Computed properties of Au5In (R32)

Au5In was built from Ag5In (R32; itself a constructed crystal) by replacing Ag by Au.

Method
r2SCAN: meta-GGA DFT, gave the structure
PBEsol: plane-wave DFT, relaxed for itself

Computing times, on virtual CPUs of a shared AMD EPYC server
Method | k-points | One run
r2SCAN | 10×10×10 | 2 min on 1 CPU
PBEsol | 10×10×10 | 78 s on 1 CPU
r2SCAN+SOC | 10×10×10 | 2.1 min on 2 CPUs
HSE06 | 8×8×8 | 60 s on 8 CPUs
One run is the wall time to compute the 6-atom cell from scratch, at fixed geometry with those k-points, plus any analysis of its bands, orbitals and charges, which differs between methods.

The plasma energy is the unscreened one, from the bands' slopes on the Fermi surface, which was sampled on a fine grid of its own, and not on the k-mesh. It is not the plasmon's energy, which is shifted by transitions between bands. Among metals that have been measured, Drude fits to optical data mostly come within 10% of such values for simple and noble metals. They are up to about 40% lower for transition metals and their compounds, and lower still for strongly correlated ones. The mean over directions is a root mean square. Spin-orbit coupling can matter with Au: in tests on metals with 5d elements, it lowered the plasma energy by 5% typically and 17% at most. The resistivity is only the part that phonons cause in a perfect, ordered crystal, by the Boltzmann equation with harmonic phonons and no thermal expansion. In tests, half of 74 compounds measured 1.1 to 2 times r2SCAN's value, or 1.2 to 2.1 times PBEsol's, in part from their defects. A quarter measured more, carbides often several times as much, and a few about a third less than was computed. Spin-orbit coupling is left out, and can matter with Au: in tests with Ta, W, Re, Ir and Pt, leaving it out put the resistivity 4 to 36% low. The mean over directions is the inverse of the mean conductivity, and is near a polycrystal's value.

Properties
Method | Formation energy (eV/atom) | Volume per atom (Å³) | Resistivity from phonons at 300 K (mean over directions), in μΩ cm | Drude plasma energy (mean over directions), in eV
r2SCAN | −0.096 | 18.09 | 9.79 | 7.65
PBEsol | −0.095 | 17.58 | 8.05 | 7.50

It has no band gap in r2SCAN. It has none in HSE06 either.

Stability
At 0 K, r2SCAN finds no imaginary vibration in a supercell of 48 atoms.

Structure
The crystal is trigonal (R32). Its primitive cell in POSCAR format:
Au5In
1.0
2.5276 1.4593 4.9043
-2.5276 1.4593 4.9043
0 -2.9186 4.9043
Au In
5 1
Direct
0.1687 0.1687 0.1687
0.8313 0.8313 0.8313
0.3312 0.6688 0
0 0.3312 0.6688
0.6688 0 0.3312
0.5 0.5 0.5